Relaxed surfaces of Mn7Fe5Ge6 (Amm2)

Miller indices refer to the conventional cell with roughly a = 6.4 Å, b = 11.4 Å, c = 6.6 Å. A slab's termination, or an adsorbate's site, needn't be the most stable one. Unless it was free, the lattice is the bulk crystal's, which may come from another functional.

A (231) slab (25 Fe, 30 Ge and 35 Mn atoms, net moment 177.3 μB), relaxed in r2SCAN with the first 30 atoms held:
90
Lattice="9.1928 0 0 0.0103 11.3636 0 0 0 24.6641" pbc="T T F"
Mn 0.137 3.476 10.347
Mn 4.739 2.224 10.398
Mn 0.113 7.906 10.362
Mn 4.761 9.158 10.37
Ge 2.2 1.913 10.6
Ge 6.782 3.763 10.616
Ge 6.77 7.563 10.631
Ge 2.195 9.499 10.612
Ge 7.864 11.331 11.736
Ge 3.344 5.649 11.819
Fe 0.965 5.708 11.817
Fe 5.496 11.339 11.886
Mn 7.395 5.663 12.238
Mn 0.461 1.493 12.309
Fe 5.076 4.097 12.292
Fe 5.068 7.189 12.303
Fe 0.481 9.891 12.296
Mn 2.839 11.345 12.274
Mn 6.997 9.156 12.645
Mn 6.963 2.222 12.66
Mn 2.418 3.474 12.668
Mn 2.407 7.904 12.696
Ge 4.427 1.879 12.928
Ge 9.044 3.815 12.91
Ge 9.06 7.593 12.898
Ge 4.449 9.443 12.914
Ge 5.521 5.647 14.034
Fe 7.815 0.024 14.115
Ge 1.012 11.328 14.117
Fe 3.153 5.655 14.184
Ge 7.994 5.709 6.826
Ge 3.375 11.344 6.845
Fe 1.127 11.361 7.419
Mn 5.247 1.402 7.55
Fe 5.733 5.687 7.47
Fe 0.506 4.28 7.689
Mn 2.85 5.629 7.708
Fe 0.565 7.058 7.723
Fe 5.17 9.987 7.73
Mn 7.586 11.292 7.837
Ge 9.098 1.958 7.957
Ge 4.518 3.731 8.039
Ge 4.507 7.659 7.989
Ge 9.165 9.367 8.002
Mn 2.52 2.169 8.126
Mn 7.162 7.81 8.14
Mn 2.571 9.294 8.118
Mn 7.179 3.571 8.151
Fe 3.347 0.015 9.439
Ge 1.056 5.645 9.524
Fe 7.86 5.675 9.463
Ge 5.725 0.042 9.562
Mn 5.174 5.621 9.94
Mn 0.548 11.349 9.889
Fe 7.486 1.562 9.964
Fe 2.87 4.174 9.978
Mn 2.871 7.212 9.957
Fe 7.435 9.773 9.953
Mn 5.175 0.038 14.466
Mn 0.599 5.68 14.459
Fe 7.44 4.345 14.831
Mn 7.401 7.014 14.82
Fe 2.837 1.327 14.868
Mn 0.053 2.176 14.947
Mn 4.624 3.456 14.93
Mn 4.613 7.85 14.913
Mn 0.039 9.178 14.943
Fe 2.856 9.997 14.863
Ge 6.711 1.946 15.217
Ge 2.073 3.73 15.193
Ge 2.073 7.617 15.201
Ge 6.659 9.442 15.152
Fe 0.047 4.223 16.524
Fe 5.245 5.73 16.47
Fe 4.664 9.926 16.532
Fe 0.591 11.361 16.525
Fe 0.133 7.181 16.604
Mn 2.578 5.68 16.81
Mn 7.247 11.302 16.772
Mn 4.776 1.403 16.87
Mn 2.048 2.336 17.243
Mn 6.669 3.484 17.219
Ge 7.532 5.749 17.194
Ge 2.846 11.347 17.228
Mn 6.655 8.053 17.271
Mn 2.053 9.045 17.253
Ge 8.712 1.973 17.521
Ge 4.166 7.678 17.505
Ge 8.77 9.391 17.542
Ge 4.188 3.789 17.568

A (101) slab (25 Fe, 30 Ge and 35 Mn atoms, net moment 177.2 μB), relaxed in r2SCAN with the first 30 atoms held:
90
Lattice="9.1979 0 0 0 11.3511 0 0 0 24.7133" pbc="T T F"
Mn 5.752 0 10.548
Fe 1.164 5.676 10.537
Ge 3.324 0 10.592
Ge 8.005 5.676 10.676
Ge 4.54 3.774 11.738
Ge 4.54 7.577 11.738
Ge 9.103 1.88 11.773
Ge 9.103 9.471 11.773
Mn 6.575 2.239 12.032
Mn 1.941 3.436 11.997
Mn 1.941 7.915 11.997
Mn 6.575 9.112 12.032
Fe 3.925 1.497 12.342
Fe 3.925 9.854 12.342
Mn 1.562 0 12.382
Fe 8.457 4.118 12.408
Mn 6.183 5.676 12.405
Fe 8.457 7.233 12.408
Fe 8.021 0 12.836
Mn 3.41 5.676 12.847
Ge 0.982 5.676 12.892
Ge 5.663 0 12.975
Ge 2.198 1.902 14.037
Ge 2.198 9.449 14.037
Ge 6.762 3.796 14.072
Ge 6.762 7.555 14.072
Mn 8.798 2.239 14.296
Mn 4.234 3.436 14.332
Mn 4.234 7.915 14.332
Mn 8.798 9.112 14.296
Ge 4.657 1.96 7.138
Ge 0.106 3.7 7.076
Ge 0.106 7.651 7.076
Ge 4.657 9.391 7.138
Mn 6.796 3.359 7.398
Ge 5.944 5.676 7.359
Mn 6.796 7.992 7.398
Mn 2.15 2.287 7.505
Mn 2.15 9.064 7.505
Mn 6.276 0 7.784
Mn 1.794 5.676 7.825
Ge 1.303 0 7.92
Fe 8.644 1.461 7.897
Fe 8.644 9.89 7.897
Fe 4.23 4.191 8.093
Fe 4.23 7.16 8.093
Fe 3.671 0 8.209
Mn 8.258 5.676 8.162
Ge 6.851 1.937 9.477
Ge 2.254 3.776 9.482
Ge 2.254 7.575 9.482
Ge 6.851 9.414 9.477
Mn 4.276 2.197 9.741
Mn 8.929 3.421 9.737
Mn 8.929 7.93 9.737
Mn 4.276 9.154 9.741
Fe 6.109 4.389 9.783
Fe 6.109 6.962 9.783
Fe 1.57 1.469 9.997
Fe 1.57 9.882 9.997
Mn 8.587 0 10.119
Mn 3.755 5.676 10.174
Fe 6.063 1.589 14.744
Fe 1.547 4.153 14.676
Fe 1.547 7.198 14.676
Fe 6.063 9.762 14.744
Mn 3.837 0 14.762
Mn 8.398 5.676 14.763
Ge 7.796 0 15.103
Ge 3.316 5.676 15.196
Fe 5.695 5.676 15.234
Mn 1.064 0 15.277
Mn 6.409 3.516 16.544
Mn 6.409 7.835 16.544
Mn 1.869 2.254 16.57
Ge 9.048 3.729 16.6
Ge 9.048 7.622 16.6
Mn 1.869 9.097 16.57
Ge 4.445 1.974 16.725
Ge 4.445 9.377 16.725
Mn 6.024 0 16.898
Fe 8.51 1.377 16.89
Mn 1.473 5.676 16.877
Fe 8.51 9.974 16.89
Fe 3.828 4.302 17.019
Fe 3.828 7.049 17.019
Fe 3.216 0 17.211
Mn 7.958 5.676 17.673
Ge 0.996 0 17.917
Ge 5.576 5.676 17.881

A (111) slab (15 Fe, 18 Ge and 21 Mn atoms, net moment 104.9 μB), relaxed in r2SCAN with the first 18 atoms held:
54
Lattice="6.556 0 0 3.2708 8.5912 0 0 0 26.4834" pbc="T T F"
Mn 7.828 4.599 11.402
Ge 6.535 2.345 11.498
Mn 2.417 2.069 11.812
Mn 3.976 8.432 11.864
Ge 6.571 8.398 11.853
Fe 5.668 6.208 11.989
Ge 3.277 5.985 12.241
Mn 4.582 3.778 12.347
Fe 4.995 1.098 12.912
Mn 7.828 6.992 13.511
Ge 6.579 4.741 13.653
Fe 2.409 4.494 13.932
Fe 2.403 0.107 14.037
Mn 7.261 2.296 14.028
Ge 3.3 2.311 14.061
Ge 3.271 8.438 14.332
Mn 4.582 6.157 14.444
Fe 5.094 3.481 15.082
Ge 3.277 6.034 7.154
Ge 6.693 3.484 7.333
Mn 4.422 8.364 7.316
Mn 5.796 5.835 7.406
Ge 3.362 0.965 7.589
Mn 4.004 3.587 7.71
Fe 5.707 1.446 7.796
Mn 8.007 7.484 8.214
Fe 8.244 4.857 8.597
Mn 1.454 2.137 9.051
Ge 0.029 0.002 9.493
Fe 5.698 8.266 9.637
Fe 5.75 3.832 9.716
Mn 3.975 6.108 9.753
Ge 6.55 6.065 9.763
Mn 4.49 1.358 10.075
Ge 3.277 3.636 10.081
Fe 8.349 7.231 10.82
Mn 4.482 0.819 15.743
Ge 6.538 7.114 15.784
Ge 3.334 4.737 16.099
Mn 7.287 4.667 16.087
Fe 2.455 2.535 16.279
Mn 9.068 7.023 16.39
Mn 1.495 0.144 16.493
Ge 6.549 2.22 16.505
Fe 4.772 6.168 17.502
Mn 4.539 3.25 17.736
Fe 5.869 0.482 18.076
Ge 3.441 1.039 18.235
Fe 2.234 4.916 18.198
Mn 7.136 7.072 18.283
Mn 1.321 2.462 18.61
Ge 6.442 4.655 18.629
Fe 4.792 8.269 18.904
Ge 2.939 6.898 19.202

A (100) slab (10 Fe, 12 Ge and 14 Mn atoms, net moment 69.4 μB), relaxed in r2SCAN with the first 18 atoms held:
36
Lattice="6.556 0 0 -3.2708 5.6818 0 0 0 25.5411" pbc="T T F"
Fe 1.809 0.017 10.362
Fe -0.888 1.577 10.362
Ge 3.277 1.913 10.362
Ge 0.023 3.794 10.362
Fe 2.409 4.167 10.362
Ge 0.015 0.026 11.915
Mn 3.976 0.011 11.948
Mn -1.974 3.452 11.948
Mn 1.272 2.2 11.957
Fe 5.674 1.465 13.584
Ge 3.271 1.859 13.584
Ge -0.021 3.762 13.584
Mn 2.417 4.181 13.584
Fe -1.561 5.648 13.584
Mn 3.976 0.011 15.22
Mn 1.272 2.2 15.211
Mn -1.974 3.452 15.22
Ge 0.015 0.026 15.254
Mn 2.488 4.302 6.914
Ge 3.236 1.898 6.977
Ge 0.031 3.751 6.977
Fe 5.587 1.597 7.303
Fe -1.403 5.639 7.303
Ge 0.002 0.003 8.788
Mn 3.952 0.005 8.778
Mn 1.295 2.24 8.78
Mn -1.967 3.427 8.778
Ge 3.282 1.905 16.835
Ge 0.013 3.795 16.835
Fe 1.739 0.01 16.868
Fe -0.859 1.512 16.868
Fe 2.428 4.2 16.857
Mn 4.075 0.003 18.227
Mn 1.255 2.17 18.226
Mn -2.03 3.533 18.227
Ge 0.008 0.014 18.635

A (211) slab (20 Fe, 24 Ge and 28 Mn atoms, net moment 142.2 μB), relaxed in r2SCAN with the first 28 atoms held:
72
Lattice="6.556 0 0 -0.0144 13.0636 0 0 0 25.2053" pbc="T T F"
Fe 5.674 1.904 10.682
Fe 2.383 8.339 10.737
Ge 3.271 1.562 10.876
Ge -0.008 8.047 10.903
Mn 0.691 10.483 11.344
Ge 3.286 10.454 11.323
Ge 0.015 3.98 11.424
Mn 3.976 3.976 11.388
Ge 3.293 6.41 11.831
Ge 6.52 12.97 11.815
Fe 5.68 6.086 12.015
Mn 2.403 12.606 12.022
Mn 4.543 8.584 12.432
Mn 1.272 2.068 12.46
Fe 4.981 11.329 12.746
Fe 1.809 4.753 12.771
Mn 1.297 7.491 13.041
Mn 4.582 0.984 13.085
Fe 5.668 3.397 13.54
Fe 2.388 10.025 13.485
Ge 3.277 3.104 13.706
Ge 6.542 9.683 13.679
Ge 0.015 5.511 14.125
Mn 3.976 5.541 14.147
Mn 0.691 12.097 14.191
Ge 3.286 12.101 14.227
Ge 0.023 1.468 14.634
Ge 3.249 8.027 14.618
Ge 6.063 2.838 7.407
Mn 1.369 4.453 7.528
Mn 4.61 11.05 7.58
Fe 1.594 1.709 7.675
Fe 4.886 8.193 7.727
Ge 2.844 9.399 7.691
Ge 3.368 0.083 7.994
Ge 0.117 6.593 7.999
Fe 5.759 0.735 8.534
Mn 3.852 2.521 8.603
Fe 2.491 7.21 8.559
Mn 0.595 9.088 8.649
Ge 0.035 11.505 8.915
Ge 3.309 4.937 8.95
Mn 5.711 4.492 9.185
Fe 2.402 11.168 9.233
Mn 1.388 0.389 9.743
Fe 1.489 3.056 9.697
Fe 4.82 9.567 9.698
Mn 4.672 6.904 9.801
Mn 1.255 5.879 10.341
Mn 4.519 12.407 10.288
Fe 2.455 1.151 14.954
Mn 5.745 7.657 15.007
Mn 1.3 3.629 15.229
Mn 4.525 10.209 15.212
Fe 1.651 6.398 15.576
Fe 5.034 12.893 15.603
Mn 4.589 2.511 15.846
Mn 1.355 9.073 15.921
Fe 5.693 5.08 16.301
Fe 2.426 11.553 16.345
Ge 3.334 4.752 16.617
Ge 0.097 11.224 16.637
Mn 0.691 0.607 16.881
Mn 3.877 7.176 16.981
Fe 5.556 9.217 17.226
Ge 3.34 0.578 17.26
Ge 0.022 7.166 17.387
Ge 6.493 3.055 17.532
Ge 3.226 9.569 17.551
Mn 2.376 2.726 17.718
Mn 1.23 5.145 17.792
Mn 4.552 11.608 17.814

A (110) slab (20 Fe, 24 Ge and 28 Mn atoms, net moment 142 μB), relaxed in r2SCAN with the first 28 atoms held:
72
Lattice="6.5632 0 0 0 13.0528 0 0 0 25.2144" pbc="T T F"
Fe 0.921 0.236 10.711
Fe 4.109 6.815 10.681
Ge 6.528 6.463 10.881
Ge 3.296 13.009 10.87
Ge 0.03 2.357 11.292
Mn 2.541 2.378 11.329
Ge 3.312 8.941 11.394
Mn 5.822 8.92 11.357
Ge 3.246 4.835 11.805
Ge 0.015 11.342 11.816
Fe 0.827 4.484 12.005
Fe 4.202 11.062 11.975
Mn 5.282 0.426 12.427
Mn 2 6.978 12.47
Mn 4.83 3.181 12.744
Fe 1.532 9.708 12.744
Mn 2 12.438 13.018
Mn 5.282 5.937 13.061
Fe 0.827 1.879 13.483
Fe 4.202 8.353 13.513
Ge 3.246 1.528 13.683
Ge 0.015 8.073 13.672
Ge 3.312 10.474 14.094
Mn 5.822 10.495 14.131
Ge 0.03 4.006 14.196
Mn 2.541 3.985 14.159
Ge 3.296 6.407 14.618
Ge 6.528 12.952 14.607
Mn 4.923 13.05 7.179
Mn 1.901 9.391 7.489
Fe 1.683 6.52 7.618
Mn 5.271 2.86 7.674
Ge 3.699 7.767 7.705
Ge 3.198 11.471 7.904
Ge 6.453 4.978 7.964
Fe 0.842 11.808 8.103
Ge 0.26 0.983 8.283
Fe 4.076 5.569 8.508
Mn 5.963 7.412 8.599
Mn 2.678 0.882 8.667
Ge 3.195 3.337 8.854
Ge 6.501 9.794 8.955
Fe 0.873 3.026 9.215
Fe 4.117 9.564 9.227
Mn 5.27 11.93 9.676
Fe 4.875 1.554 9.834
Mn 1.847 5.281 9.756
Mn 1.796 7.987 9.767
Mn 2.014 10.876 10.229
Mn 5.304 4.269 10.273
Fe 0.849 6.131 15.024
Mn 2.052 8.58 15.146
Fe 4.025 12.616 15.093
Mn 5.296 2.073 15.192
Fe 4.84 4.74 15.586
Mn 1.634 11.318 15.624
Mn 1.885 1.027 15.812
Mn 5.234 7.408 15.86
Fe 0.846 3.402 16.321
Fe 4.086 9.947 16.281
Ge 3.184 3.077 16.632
Ge 6.46 9.604 16.625
Mn 2.637 5.491 16.903
Mn 5.822 12.015 16.937
Fe 4.206 0.983 17.142
Fe 0.993 7.534 17.108
Ge 6.528 5.462 17.326
Ge 0.004 1.348 17.476
Ge 3.339 7.882 17.471
Ge 3.28 11.938 17.521
Mn 5.28 3.419 17.791
Mn 2.01 9.882 17.888
